Relaxed point defects in NbScN2 (R-3m)

Each is one defect in a periodic cell, named by the atoms that it adds and removes. Nearby atoms may have rearranged, and its site needn't be the most stable one. Unless it was free, the lattice is the bulk crystal's, which may come from another functional.

One N vacancy (N29Nb15Sc15), relaxed in r2SCAN:
59
Lattice="-4.6731 -8.094 0 4.6731 -6.2954 -5.1841 7.7885 0.8993 5.1841" pbc="T T T"
N 3.127 -10.802 -3.929
N 4.665 -8.097 -3.932
N 1.552 -13.494 -3.755
N 1.536 -8.103 -3.805
Sc 6.282 -7.239 -2.659
Sc 3.1 -12.595 -2.552
Sc -1.558 -9.88 -2.552
Sc 1.567 -9.895 -2.616
Sc 4.66 -9.876 -2.607
Sc 3.056 -7.216 -2.629
Sc 4.669 -4.448 -2.643
Sc -0.004 -7.201 -2.537
N 3.128 -8.963 -1.384
N 7.79 -6.306 -1.367
N 1.553 -11.673 -1.279
N -3.118 -8.987 -1.271
N 6.232 -8.976 -1.293
N 1.559 -6.295 -1.274
N 0 -3.606 -1.296
N 3.115 -3.586 -1.348
N 4.678 -11.674 -1.249
N 0.013 -8.991 -1.231
Nb 6.157 -10.72 -0.001
Nb 3.119 -10.632 0
Nb 1.632 -8.172 0
Nb 4.645 -8.214 0.02
Nb -4.57 -7.993 0.019
Nb -1.682 -7.995 0.01
Nb 10.848 -8.02 0.003
Nb 7.818 -7.949 0.009
Nb -3.118 -5.565 0.014
Nb 9.3 -5.543 -0.004
Nb 6.303 -5.374 0.041
Nb 0.087 -5.337 0.012
Nb 3.079 -5.297 0.03
Nb 1.56 -2.849 0.002
Nb 4.672 -2.827 0.002
N 3.131 -1.807 1.248
N 7.776 -9.9 1.256
N -0.005 -7.195 1.259
N 3.095 -7.211 1.279
N 6.24 -7.204 1.298
N 4.676 -4.495 1.338
N 7.788 -4.493 1.283
N 10.912 -4.493 1.25
N 6.214 -1.814 1.315
N 4.668 -9.889 1.362
N 1.562 -4.513 1.387
Sc 4.673 -6.291 2.492
Sc 9.365 -3.605 2.546
Sc 4.673 -0.89 2.534
Sc 1.555 -6.298 2.606
Sc 3.111 -3.611 2.647
Sc 6.229 -3.597 2.617
Sc 3.118 -8.995 2.657
N 3.113 -5.397 3.889
N 6.231 -5.395 3.886
N 4.671 -2.682 3.943
N 6.226 0.011 3.888
